Relaxed structures from a DFT study of IrCl(CO) adsorbed on Si-terminated IrSi(011) (axes b < a < c)

They can include metastable forms and reference structures, such as a clean host or a free molecule. Learned potentials proposed many of the starting structures, and made any amorphous part.

A slab (CClIr49OSi48), relaxed in rev-vdW-DF2 with the first 48 atoms held:
100
Lattice="13.176 0 0 -5.5698 11.9409 0 0 0 25" pbc="T T F"
Si 6.923 2.416 6
Si -0.296 2.818 6
Si 2.237 5.401 6
Si 8.194 5.803 6
Si -2.449 8.386 6
Si 3.507 8.788 6
Si 6.04 11.371 6
Si -1.179 11.774 6
Ir 0.398 0.6 6.788
Ir 4.62 2.107 6.788
Ir 8.888 3.585 6.788
Ir -0.066 5.092 6.788
Ir 4.201 6.571 6.788
Ir 8.423 8.078 6.788
Ir -0.485 9.556 6.788
Ir 3.737 11.063 6.788
Ir 6.696 0.194 7.05
Ir 10.963 1.672 7.05
Ir 2.009 3.179 7.05
Ir 6.277 4.657 7.05
Ir -2.677 6.164 7.05
Ir 1.59 7.643 7.05
Ir 5.812 9.15 7.05
Ir -3.096 10.628 7.05
Si 2.703 0.961 7.837
Si 8.66 1.364 7.837
Si 11.193 3.947 7.837
Si 3.973 4.349 7.837
Si 6.506 6.932 7.837
Si -0.713 7.334 7.837
Si 1.82 9.917 7.837
Si 7.777 10.319 7.837
Si 12.434 0.724 8.916
Si 5.215 1.126 8.916
Si 7.747 3.709 8.916
Si 0.528 4.111 8.916
Si 3.061 6.694 8.916
Si 9.018 7.096 8.916
Si -1.625 9.68 8.916
Si 4.331 10.082 8.916
Ir 10.131 0.415 9.704
Ir 1.222 1.894 9.704
Ir 5.444 3.401 9.704
Ir 9.712 4.879 9.704
Ir 0.758 6.386 9.704
Ir 5.025 7.864 9.704
Ir -3.929 9.371 9.704
Ir 0.339 10.849 9.704
Ir 3.323 0.004 9.873
Ir 7.524 1.503 9.915
Ir -1.371 2.976 9.909
Ir 2.834 4.479 9.919
Ir 7.114 5.966 9.918
Ir -1.859 7.451 9.896
Ir 2.415 8.943 9.914
Ir 6.634 10.454 9.909
Si 9.508 2.651 10.734
Si -1.162 5.249 10.744
Si 4.819 5.634 10.739
Si 2.63 11.22 10.741
Si -4.574 11.637 10.664
Si 3.501 2.268 10.756
Si 7.317 8.24 10.755
Si 0.082 8.619 10.809
Si -0.749 11.079 11.848
Si 0.148 2.11 11.903
Si 6.142 2.492 11.88
Si 8.605 5.119 11.879
Si 1.461 5.467 11.886
Si 3.915 8.11 11.882
Si -3.212 8.425 11.872
Si 5.266 11.441 11.877
Ir -3.072 10.752 12.319
Ir 6.856 0.284 12.591
Ir 11 1.844 12.565
Ir 2.166 3.248 12.639
Ir 6.296 4.823 12.591
Ir -2.503 6.245 12.583
Ir 1.611 7.817 12.596
Ir 5.978 9.223 12.599
Ir 4.194 1.309 12.798
Ir 8.39 2.879 12.801
Ir -0.477 4.315 12.809
Ir 3.695 5.857 12.798
Ir 8.019 7.304 12.809
Ir 3.329 10.302 12.808
Ir 7.518 11.782 12.755
Ir -0.972 8.885 12.984
Si 9.118 0.646 13.408
Si 4.415 3.604 13.419
Si 10.366 4.031 13.427
Si -0.257 6.605 13.428
Si 5.668 7.019 13.418
Si 1.031 10.025 13.44
Si 8.2 9.577 13.514
Si 1.854 1.037 13.557
Ir -3.729 10.995 14.885
Cl -2.001 9.444 15.385
C -4.554 11.324 16.537
O -5.15 11.534 17.507

A slab (CClIr49OSi48), relaxed in rev-vdW-DF2 with the first 48 atoms held:
100
Lattice="13.176 0 0 -5.5698 11.9409 0 0 0 25" pbc="T T F"
Si 6.923 2.416 6
Si -0.296 2.818 6
Si 2.237 5.401 6
Si 8.194 5.803 6
Si -2.449 8.386 6
Si 3.507 8.788 6
Si 6.04 11.371 6
Si -1.179 11.774 6
Ir 0.398 0.6 6.788
Ir 4.62 2.107 6.788
Ir 8.888 3.585 6.788
Ir -0.066 5.092 6.788
Ir 4.201 6.571 6.788
Ir 8.423 8.078 6.788
Ir -0.485 9.556 6.788
Ir 3.737 11.063 6.788
Ir 6.696 0.194 7.05
Ir 10.963 1.672 7.05
Ir 2.009 3.179 7.05
Ir 6.277 4.657 7.05
Ir -2.677 6.164 7.05
Ir 1.59 7.643 7.05
Ir 5.812 9.15 7.05
Ir -3.096 10.628 7.05
Si 2.703 0.961 7.837
Si 8.66 1.364 7.837
Si 11.193 3.947 7.837
Si 3.973 4.349 7.837
Si 6.506 6.932 7.837
Si -0.713 7.334 7.837
Si 1.82 9.917 7.837
Si 7.777 10.319 7.837
Si 12.434 0.724 8.916
Si 5.215 1.126 8.916
Si 7.747 3.709 8.916
Si 0.528 4.111 8.916
Si 3.061 6.694 8.916
Si 9.018 7.096 8.916
Si -1.625 9.68 8.916
Si 4.331 10.082 8.916
Ir 10.131 0.415 9.704
Ir 1.222 1.894 9.704
Ir 5.444 3.401 9.704
Ir 9.712 4.879 9.704
Ir 0.758 6.386 9.704
Ir 5.025 7.864 9.704
Ir -3.929 9.371 9.704
Ir 0.339 10.849 9.704
Ir 3.315 0.009 9.922
Ir 7.519 1.494 9.912
Ir -1.382 2.976 9.909
Ir 2.841 4.488 9.919
Ir 7.117 5.974 9.931
Ir -1.848 7.474 9.915
Ir 2.427 8.948 9.908
Ir 6.641 10.461 9.916
Si -1.173 5.255 10.745
Si 4.821 5.64 10.744
Si 7.313 8.254 10.747
Si 0.133 8.623 10.742
Si 2.641 11.22 10.748
Si -4.553 11.615 10.741
Si 3.517 2.279 10.789
Si 9.483 2.657 10.768
Si 6.131 2.47 11.801
Si 0.116 2.15 11.879
Si 8.62 5.122 11.874
Si 1.452 5.48 11.873
Si 3.928 8.136 11.887
Si -3.227 8.479 11.88
Si -0.765 11.092 11.865
Si 5.262 11.459 11.885
Ir 6.317 4.793 12.549
Ir 6.856 0.28 12.62
Ir 10.977 1.87 12.575
Ir 2.176 3.263 12.63
Ir -2.515 6.263 12.592
Ir 1.616 7.834 12.58
Ir 5.973 9.241 12.609
Ir -3.079 10.818 12.583
Ir 4.233 1.296 12.829
Ir -0.48 4.337 12.809
Ir 3.682 5.879 12.791
Ir 8.013 7.317 12.791
Ir -0.992 8.863 12.805
Ir 3.325 10.319 12.826
Ir 7.49 11.845 12.799
Ir 8.397 2.897 12.923
Si 1.857 1.062 13.429
Si -0.259 6.624 13.417
Si 5.685 6.994 13.403
Si 8.229 9.6 13.417
Si 0.985 10.008 13.443
Si 9.13 0.656 13.451
Si 10.375 4.059 13.452
Si 4.272 3.756 13.634
Ir 6.073 2.543 14.393
Cl 4.925 0.915 15.667
C 6.976 3.529 15.69
O 7.489 4.184 16.494

A slab (CClIr49OSi48), relaxed in rev-vdW-DF2 with the first 48 atoms held:
100
Lattice="13.176 0 0 -5.5698 11.9409 0 0 0 25" pbc="T T F"
Si 6.923 2.416 6
Si -0.296 2.818 6
Si 2.237 5.401 6
Si 8.194 5.803 6
Si -2.449 8.386 6
Si 3.507 8.788 6
Si 6.04 11.371 6
Si -1.179 11.774 6
Ir 0.398 0.6 6.788
Ir 4.62 2.107 6.788
Ir 8.888 3.585 6.788
Ir -0.066 5.092 6.788
Ir 4.201 6.571 6.788
Ir 8.423 8.078 6.788
Ir -0.485 9.556 6.788
Ir 3.737 11.063 6.788
Ir 6.696 0.194 7.05
Ir 10.963 1.672 7.05
Ir 2.009 3.179 7.05
Ir 6.277 4.657 7.05
Ir -2.677 6.164 7.05
Ir 1.59 7.643 7.05
Ir 5.812 9.15 7.05
Ir -3.096 10.628 7.05
Si 2.703 0.961 7.837
Si 8.66 1.364 7.837
Si 11.193 3.947 7.837
Si 3.973 4.349 7.837
Si 6.506 6.932 7.837
Si -0.713 7.334 7.837
Si 1.82 9.917 7.837
Si 7.777 10.319 7.837
Si 12.434 0.724 8.916
Si 5.215 1.126 8.916
Si 7.747 3.709 8.916
Si 0.528 4.111 8.916
Si 3.061 6.694 8.916
Si 9.018 7.096 8.916
Si -1.625 9.68 8.916
Si 4.331 10.082 8.916
Ir 10.131 0.415 9.704
Ir 1.222 1.894 9.704
Ir 5.444 3.401 9.704
Ir 9.712 4.879 9.704
Ir 0.758 6.386 9.704
Ir 5.025 7.864 9.704
Ir -3.929 9.371 9.704
Ir 0.339 10.849 9.704
Ir 7.527 1.499 9.91
Ir -1.376 2.979 9.916
Ir 2.852 4.501 9.922
Ir 7.111 5.966 9.919
Ir -1.847 7.476 9.909
Ir 2.421 8.94 9.913
Ir 6.651 10.469 9.933
Ir -2.257 11.934 9.917
Si 3.52 2.277 10.745
Si 9.504 2.651 10.748
Si -1.173 5.26 10.745
Si 7.318 8.247 10.748
Si 4.824 5.645 10.792
Si 0.122 8.631 10.75
Si 2.645 11.211 10.771
Si -4.541 11.61 10.75
Si 3.898 8.103 11.802
Si 0.123 2.162 11.881
Si 6.15 2.516 11.88
Si 8.604 5.134 11.874
Si 1.451 5.498 11.866
Si -3.212 8.502 11.887
Si -0.765 11.115 11.886
Si 5.249 11.48 11.875
Ir 6.875 0.301 12.579
Ir 10.991 1.87 12.598
Ir 2.181 3.286 12.588
Ir 6.288 4.854 12.634
Ir -2.509 6.279 12.585
Ir 1.607 7.835 12.625
Ir 5.923 9.254 12.555
Ir -3.075 10.822 12.615
Ir 4.213 1.356 12.805
Ir 8.384 2.901 12.814
Ir -0.473 4.35 12.81
Ir 3.636 5.886 12.835
Ir 8.023 7.325 12.796
Ir -0.979 8.878 12.831
Ir 7.494 11.857 12.795
Ir 3.327 10.337 12.928
Si 1.866 1.077 13.418
Si 4.429 3.634 13.43
Si 10.363 4.068 13.419
Si -0.271 6.626 13.445
Si 8.186 9.611 13.404
Si 9.113 0.68 13.455
Si 0.985 10.054 13.452
Si 5.849 6.962 13.636
Ir 3.99 8.083 14.398
Cl 2.998 6.356 15.671
C 4.503 9.316 15.695
O 4.879 10.057 16.501

A slab (CClIr49OSi48), relaxed in rev-vdW-DF2 with the first 48 atoms held:
100
Lattice="13.176 0 0 -5.5698 11.9409 0 0 0 25" pbc="T T F"
Si 6.923 2.416 6
Si -0.296 2.818 6
Si 2.237 5.401 6
Si 8.194 5.803 6
Si -2.449 8.386 6
Si 3.507 8.788 6
Si 6.04 11.371 6
Si -1.179 11.774 6
Ir 0.398 0.6 6.788
Ir 4.62 2.107 6.788
Ir 8.888 3.585 6.788
Ir -0.066 5.092 6.788
Ir 4.201 6.571 6.788
Ir 8.423 8.078 6.788
Ir -0.485 9.556 6.788
Ir 3.737 11.063 6.788
Ir 6.696 0.194 7.05
Ir 10.963 1.672 7.05
Ir 2.009 3.179 7.05
Ir 6.277 4.657 7.05
Ir -2.677 6.164 7.05
Ir 1.59 7.643 7.05
Ir 5.812 9.15 7.05
Ir -3.096 10.628 7.05
Si 2.703 0.961 7.837
Si 8.66 1.364 7.837
Si 11.193 3.947 7.837
Si 3.973 4.349 7.837
Si 6.506 6.932 7.837
Si -0.713 7.334 7.837
Si 1.82 9.917 7.837
Si 7.777 10.319 7.837
Si 12.434 0.724 8.916
Si 5.215 1.126 8.916
Si 7.747 3.709 8.916
Si 0.528 4.111 8.916
Si 3.061 6.694 8.916
Si 9.018 7.096 8.916
Si -1.625 9.68 8.916
Si 4.331 10.082 8.916
Ir 10.131 0.415 9.704
Ir 1.222 1.894 9.704
Ir 5.444 3.401 9.704
Ir 9.712 4.879 9.704
Ir 0.758 6.386 9.704
Ir 5.025 7.864 9.704
Ir -3.929 9.371 9.704
Ir 0.339 10.849 9.704
Ir 3.316 0.002 9.922
Ir 7.524 1.502 9.905
Ir -1.384 2.974 9.926
Ir 2.838 4.488 9.934
Ir 7.119 5.962 9.913
Ir -1.849 7.475 9.897
Ir 2.425 8.951 9.918
Ir 6.674 10.497 9.95
Si 4.832 5.634 10.742
Si 7.327 8.243 10.728
Si 0.126 8.623 10.747
Si 2.621 11.231 10.747
Si 3.493 2.284 10.776
Si 9.496 2.657 10.765
Si -1.177 5.256 10.752
Si -4.512 11.615 10.782
Si 0.097 2.152 11.764
Si 6.168 2.525 11.882
Si 8.641 5.118 11.924
Si 1.432 5.483 11.898
Si 3.898 8.114 11.884
Si -3.238 8.492 11.887
Si -0.779 11.102 11.876
Si 5.206 11.467 11.857
Ir -2.498 6.277 12.543
Ir 6.851 0.303 12.585
Ir 6.305 4.851 12.594
Ir 1.597 7.824 12.59
Ir 5.955 9.232 12.55
Ir -3.099 10.84 12.642
Ir 10.987 1.852 12.676
Ir 2.109 3.291 12.682
Ir 4.223 1.358 12.809
Ir 8.4 2.903 12.809
Ir 3.683 5.864 12.784
Ir 8.011 7.325 12.785
Ir -1.004 8.869 12.808
Ir 3.314 10.313 12.81
Ir 7.383 11.821 12.765
Ir -0.513 4.344 12.889
Si 4.41 3.639 13.409
Si 5.661 7.039 13.402
Si 8.196 9.615 13.433
Si 0.972 10.027 13.417
Si 9.085 0.658 13.45
Si -0.285 6.626 13.451
Si 10.346 4.085 13.675
Si 2.111 0.941 13.775
Ir 0.2 2.074 14.27
Cl 10.056 4.31 15.731
C -0.574 1.305 15.783
O 12.129 0.808 16.715
